Relaxed surfaces of Ga8SbAs7 (F-43m)

Miller indices refer to the conventional cell with roughly a = 11.6 Å. A slab's termination, or an adsorbate's site, needn't be the most stable one. Unless it was free, the lattice is the bulk crystal's, which may come from another functional.

A (110) slab (21 As, 24 Ga and 3 Sb atoms), relaxed in r2SCAN with the first 16 atoms held:
48
Lattice="8.0997 0 0 0 11.4547 0 0 0 24.4776" pbc="T T F"
Ga 4.05 4.244 11.19
As 2.026 2.864 11.262
As 6.074 2.864 11.262
Ga 0 4.299 11.258
As 2.024 8.591 11.264
As 6.076 8.591 11.264
Ga 0 9.971 11.336
Ga 4.05 10.026 11.267
As 4.05 0 13.288
Ga 2.029 1.429 13.288
Ga 6.07 1.429 13.288
As 0 5.729 13.288
Sb 4.05 5.727 13.288
Ga 1.952 7.211 13.288
Ga 6.148 7.211 13.288
As 0 11.453 13.288
As 2.046 2.787 7.02
As 6.054 2.787 7.02
As 2.078 8.331 7.014
As 6.022 8.331 7.014
Ga 4.05 3.993 7.647
Ga 0 9.454 7.558
Ga 0 3.927 7.697
Ga 4.05 9.607 7.689
Sb 0 0.01 9.176
As 4.05 0.036 9.245
Ga 2.1 1.539 9.16
Ga 5.999 1.539 9.16
Ga 2.024 7.184 9.208
Ga 6.075 7.184 9.208
As 0 5.768 9.277
As 4.05 5.775 9.265
As 2.013 2.876 15.3
As 6.086 2.876 15.3
As 2.01 8.655 15.282
As 6.089 8.655 15.282
Ga 4.05 10.062 15.343
Ga 0 4.328 15.358
Ga 0 10.087 15.392
Ga 4.05 4.263 15.469
Ga 2.029 6.773 16.819
Ga 6.071 6.773 16.819
Ga 2.063 1.068 16.901
Ga 6.036 1.068 16.901
As 0 5.598 17.479
As 4.05 5.615 17.546
As 4.05 11.297 17.485
Sb 0 11.247 17.817

A (110) slab (21 As, 24 Ga and 3 Sb atoms), relaxed in r2SCAN:
48
Lattice="8.0997 0 0 0 11.4547 0 0 0 26.4277" pbc="T T F"
As 2.013 8.545 6.961
As 6.086 8.545 6.961
Ga 4.05 9.613 7.63
Ga 0 9.664 7.575
Sb 4.05 5.507 8.697
As 0 5.685 8.925
As 0 0.094 9.148
Ga 1.989 7.094 9.053
Ga 6.111 7.094 9.053
As 4.05 0.087 9.185
Ga 2.024 1.306 9.707
Ga 6.076 1.306 9.707
Ga 4.05 4.539 11.094
Ga 0 4.589 11.076
As 2.055 8.582 11.106
As 6.045 8.582 11.106
Ga 0 9.915 11.141
As 2.022 3.101 11.268
As 6.077 3.101 11.268
Ga 4.05 10.027 11.258
Sb 0 0.039 13.214
As 4.05 0.105 13.214
Ga 2.086 1.589 13.214
Ga 6.014 1.589 13.214
As 0 5.849 13.214
As 4.05 5.842 13.214
Ga 2.023 7.271 13.214
Ga 6.077 7.271 13.214
As 2.022 3.101 15.159
As 6.077 3.101 15.159
Ga 4.05 10.027 15.17
Ga 4.05 4.539 15.334
As 2.055 8.582 15.322
As 6.045 8.582 15.322
Ga 0 9.915 15.287
Ga 0 4.589 15.352
Ga 2.024 1.306 16.721
Ga 6.076 1.306 16.721
As 4.05 0.087 17.243
As 0 0.094 17.28
Ga 1.989 7.094 17.374
Ga 6.111 7.094 17.374
As 0 5.685 17.503
Sb 4.05 5.507 17.731
Ga 4.05 9.613 18.798
Ga 0 9.664 18.853
As 2.013 8.545 19.467
As 6.086 8.545 19.467

A (331) slab (28 As, 32 Ga and 4 Sb atoms), relaxed in r2SCAN with the first 32 atoms held:
64
Lattice="8.0997 0 0 4.0499 17.6529 0 0 0 23.8182" pbc="T T F"
Ga 1.952 7.948 9.768
Ga 6.148 7.948 9.768
Ga 8.1 16.728 9.783
Ga 4.05 16.69 9.863
Sb 4.05 6.504 10.108
As 8.1 6.505 10.108
As 6.074 15.33 10.109
As 10.126 15.33 10.109
Ga 8.1 11.082 11.034
Ga 2.029 2.32 11.094
Ga 6.07 2.32 11.094
Ga 4.05 11.151 11.089
As 4.05 0.929 11.422
As 8.1 0.928 11.422
As 6.076 9.755 11.421
As 10.124 9.755 11.421
Ga 8.1 5.579 12.411
Ga 6.002 14.451 12.396
Ga 10.198 14.451 12.396
Ga 4.05 5.541 12.491
As 2.026 4.181 12.737
As 6.074 4.181 12.737
As 4.05 13.009 12.736
Sb 8.1 13.007 12.736
Ga 4.05 0.002 13.716
Ga 6.079 8.823 13.722
Ga 10.12 8.823 13.722
Ga 4.05 17.586 13.662
As 6.074 16.259 14.049
As 10.126 16.259 14.049
As 4.05 7.432 14.05
As 8.1 7.433 14.05
Sb 4.05 17.141 7.121
As 2.007 8.561 7.315
As 6.093 8.561 7.315
As 8.1 17.342 7.343
Ga 2.047 0.963 7.569
Ga 6.053 0.963 7.569
Ga 4.05 9.803 7.622
Ga 8.1 9.855 7.554
Ga 4.05 4.425 8.642
As 4.05 12.021 8.648
As 8.1 12.04 8.609
As 2.009 3.14 8.651
As 6.091 3.14 8.651
Ga 8.1 4.464 8.865
Ga 6.071 13.318 8.86
Ga 10.128 13.318 8.86
Ga 2.083 3.097 15.076
Ga 6.017 3.097 15.076
Ga 4.05 11.821 15.073
Ga 8.1 11.771 15.182
As 4.05 1.7 15.462
As 6.049 10.461 15.504
As 10.151 10.461 15.504
Sb 8.1 1.599 15.667
Ga 8.1 5.86 15.935
Ga 6.078 14.64 15.907
Ga 10.122 14.64 15.907
Ga 4.05 5.922 15.969
As 2.04 4.913 16.806
As 6.06 4.913 16.806
As 4.05 13.674 16.767
As 8.1 13.692 16.815

A (331) slab (28 As, 32 Ga and 4 Sb atoms), relaxed in r2SCAN with the first 32 atoms held:
64
Lattice="8.0997 0 0 4.0499 17.6529 0 0 0 23.8182" pbc="T T F"
Ga 1.952 7.948 9.768
Ga 6.148 7.948 9.768
Ga 8.1 16.728 9.783
Ga 4.05 16.69 9.863
Sb 4.05 6.504 10.108
As 8.1 6.505 10.108
As 6.074 15.33 10.109
As 10.126 15.33 10.109
Ga 8.1 11.082 11.034
Ga 2.029 2.32 11.094
Ga 6.07 2.32 11.094
Ga 4.05 11.151 11.089
As 4.05 0.929 11.422
As 8.1 0.928 11.422
As 6.076 9.755 11.421
As 10.124 9.755 11.421
Ga 8.1 5.579 12.411
Ga 6.002 14.451 12.396
Ga 10.198 14.451 12.396
Ga 4.05 5.541 12.491
As 2.026 4.181 12.737
As 6.074 4.181 12.737
As 4.05 13.009 12.736
Sb 8.1 13.007 12.736
Ga 4.05 0.002 13.716
Ga 6.079 8.823 13.722
Ga 10.12 8.823 13.722
Ga 4.05 17.586 13.662
As 6.074 16.259 14.049
As 10.126 16.259 14.049
As 4.05 7.432 14.05
As 8.1 7.433 14.05
Sb 4.05 17.151 7.133
As 2.006 8.559 7.314
As 6.094 8.559 7.314
As 8.1 17.356 7.348
Ga 2.044 0.979 7.586
Ga 6.055 0.979 7.586
Ga 4.05 9.799 7.622
Ga 8.1 9.854 7.554
Ga 4.05 4.479 8.548
As 4.05 12.02 8.647
As 8.1 12.04 8.61
As 2.022 3.155 8.667
As 6.078 3.155 8.667
Ga 8.1 4.454 8.87
Ga 6.071 13.317 8.862
Ga 10.129 13.317 8.862
Ga 2.088 3.117 15.073
Ga 6.012 3.117 15.073
Ga 4.05 11.82 15.073
Ga 8.1 11.767 15.178
As 4.05 1.693 15.474
As 6.048 10.457 15.508
As 10.151 10.457 15.508
Sb 8.1 1.602 15.668
Ga 8.1 5.868 15.938
Ga 6.079 14.638 15.907
Ga 10.121 14.638 15.907
Ga 4.05 5.931 15.973
As 2.04 4.917 16.814
As 6.059 4.917 16.814
As 4.05 13.672 16.767
As 8.1 13.687 16.814

A (311) slab (21 As, 24 Ga and 3 Sb atoms), relaxed in r2SCAN with the first 16 atoms held:
48
Lattice="8.0997 0 0 -4.0499 13.4318 0 0 0 23.425" pbc="T T F"
As 2.024 0.611 10.595
As 6.076 0.611 10.595
Sb 0 7.326 10.595
As 4.05 7.327 10.594
Ga 0 4.796 11.042
Ga 4.05 4.882 11.022
Ga -2.029 11.599 11.03
Ga 2.029 11.599 11.03
As 2.024 4.273 12.321
As 6.076 4.273 12.321
As 0 10.989 12.323
As 4.05 10.99 12.322
Ga 1.952 1.854 12.707
Ga 6.148 1.854 12.707
Ga 0 8.592 12.831
Ga 4.05 8.553 12.753
Sb 7.282 0.166 6.793
As 4.567 0.044 7.019
As 2.795 6.733 6.991
As 5.318 6.753 7.003
Ga 3.953 11.39 7.934
Ga 2.164 4.653 8.023
Ga 5.965 4.676 8.035
Ga 0.11 11.341 8.014
As 0.016 3.695 8.783
As -2.048 10.425 8.777
As 4.065 3.48 8.93
As 2.063 10.23 8.904
Ga -0.049 1.144 9.223
Ga 2.16 7.764 9.176
Ga -2.166 7.88 9.159
Ga 4.089 1.023 9.276
As 0.01 1.14 14.003
As -2.043 7.946 14.025
As 2.057 7.876 14.022
Sb 4.018 1.216 14.114
Ga 2.068 5.403 14.563
Ga 6.156 5.542 14.56
Ga 0.019 12.095 14.621
Ga 4.051 12.063 14.584
Ga -0.692 2.876 15.58
Ga -1.225 9.539 15.691
Ga 1.281 9.508 15.655
Ga 4.928 3.012 15.763
As 0.083 5.086 15.938
As 4.103 5.222 15.94
As -2.044 11.741 15.977
As 2.065 11.719 15.985

A (111) slab (28 As, 32 Ga and 4 Sb atoms), relaxed in r2SCAN with the first 16 atoms held:
64
Lattice="8.0997 0 0 0 14.0291 0 0 0 27.5068" pbc="T T F"
Ga 0 0 13.841
Ga 4.05 0.005 13.753
Ga 2.029 3.505 13.753
Ga 6.07 3.505 13.753
Ga 0 7.02 13.753
Ga 4.05 7.015 13.841
Ga 2.02 10.519 13.753
Ga 6.079 10.519 13.753
As 0 2.337 14.579
As 4.05 2.338 14.578
As 2.026 5.846 14.579
As 6.074 5.846 14.579
As 0 9.353 14.578
As 4.05 9.352 14.579
As 2.024 12.861 14.579
As 6.076 12.861 14.579
As 6.042 1.181 7.837
Ga 3.998 2.493 7.787
Ga 0 9.418 7.78
Ga 0.017 2.478 7.869
As 3.259 4.778 7.921
As 6.097 8.034 7.869
As 2.028 8.082 7.878
Ga 4.074 9.428 7.864
As 7.867 11.815 7.887
Ga 2.036 12.569 7.87
As 2.025 1.033 7.954
As 0.729 4.779 7.956
As 4.306 11.837 7.952
Ga 5.978 1.264 10.314
Ga 3.948 4.552 10.317
Ga 1.938 8.238 10.335
Ga 6.171 8.185 10.318
Ga 0.088 4.666 10.38
Ga 8.075 11.573 10.353
Ga 4.08 11.688 10.426
Ga 2.106 1.168 10.453
As 6.065 3.563 11.202
As 4.084 0.004 11.28
As 2.021 3.457 11.343
As 0.017 7.007 11.271
Sb 4.043 6.995 11.251
As 2.024 10.529 11.276
As 6.081 10.47 11.283
Sb 8.049 14.018 11.256
Ga 8.071 2.369 17.037
Ga 1.925 5.773 16.999
Ga 6.161 5.797 17
Ga 4.057 9.378 16.999
Ga 1.976 12.875 17.04
Ga 6.058 12.86 16.982
Ga 4.129 2.249 17.156
Ga 8.087 9.467 17.193
As 1.995 1.178 17.846
As 4.052 4.757 17.804
As 2.092 8.116 17.833
As 6.004 8.123 17.857
As 6.16 1.082 18.004
As 8.048 11.815 18.025
Sb 4.018 11.697 18.244
Sb 8.085 4.648 18.368
Ga 4.04 6.98 19.026
Ga 0.468 0.293 19.724
Ga 6.165 12.978 20.035

A (100) slab (28 As, 32 Ga and 4 Sb atoms), relaxed in r2SCAN:
64
Lattice="11.4547 0 0 0 11.4547 0 0 0 25.7373" pbc="T T F"
Sb 0.374 10.663 6.871
As 5.061 0.353 7.127
As 3.303 2.157 7.071
As 2.296 8.777 7.153
Ga 1.476 1.124 8.499
Ga 9.939 9.754 8.564
Ga 3.984 10.032 8.598
Ga 1.242 7.156 8.719
Ga 6.6 1.018 8.846
Ga 3.946 3.74 8.75
Ga 7.99 8.012 8.893
Ga 10.907 5.195 8.962
As 0.081 2.832 9.793
As 5.728 8.617 9.845
As 8.602 0.003 9.864
As 2.918 5.661 9.881
As 8.628 5.814 9.912
As 5.806 2.956 10.057
As 11.361 8.591 10.208
As 2.795 11.432 10.215
Ga 10.038 1.494 11.304
Ga 1.547 4.142 11.324
Ga 4.367 7.103 11.325
Ga 7.199 10.015 11.343
Ga 4.257 1.525 11.427
Ga 7.231 4.405 11.463
Ga 9.903 7.225 11.543
Ga 1.374 9.995 11.546
As 8.622 2.865 12.801
Sb 0.046 5.664 12.84
As 2.835 8.486 12.803
As 11.406 0.027 12.872
Sb 5.774 0.063 12.897
As 2.894 2.863 12.936
As 5.679 5.701 12.865
As 8.563 8.696 12.934
Ga 7.101 7.187 14.191
Ga 4.175 9.957 14.194
Ga 1.503 1.322 14.274
Ga 9.984 4.203 14.31
Ga 7.274 1.585 14.414
Ga 4.311 4.234 14.433
Ga 1.471 7.167 14.394
Ga 10.094 10.079 14.413
As 8.523 5.75 15.522
As 5.633 8.591 15.529
As 0.079 2.771 15.68
As 2.9 11.368 15.825
As 8.646 0.067 15.856
As 5.808 2.895 15.944
As 2.875 5.725 15.873
As 0.001 8.565 15.892
Ga 5.18 0.532 16.775
Ga 2.263 9.17 16.844
Ga 0.873 4.709 16.891
Ga 9.673 1.987 16.987
Ga 6.969 10.026 17.019
Ga 9.711 7.15 17.14
Ga 7.203 4.603 17.239
Ga 4.211 7.428 17.174
As 10.789 5.374 18.61
As 8.023 8.405 18.584
As 9.03 3.571 18.666
Sb 6.101 6.519 18.866
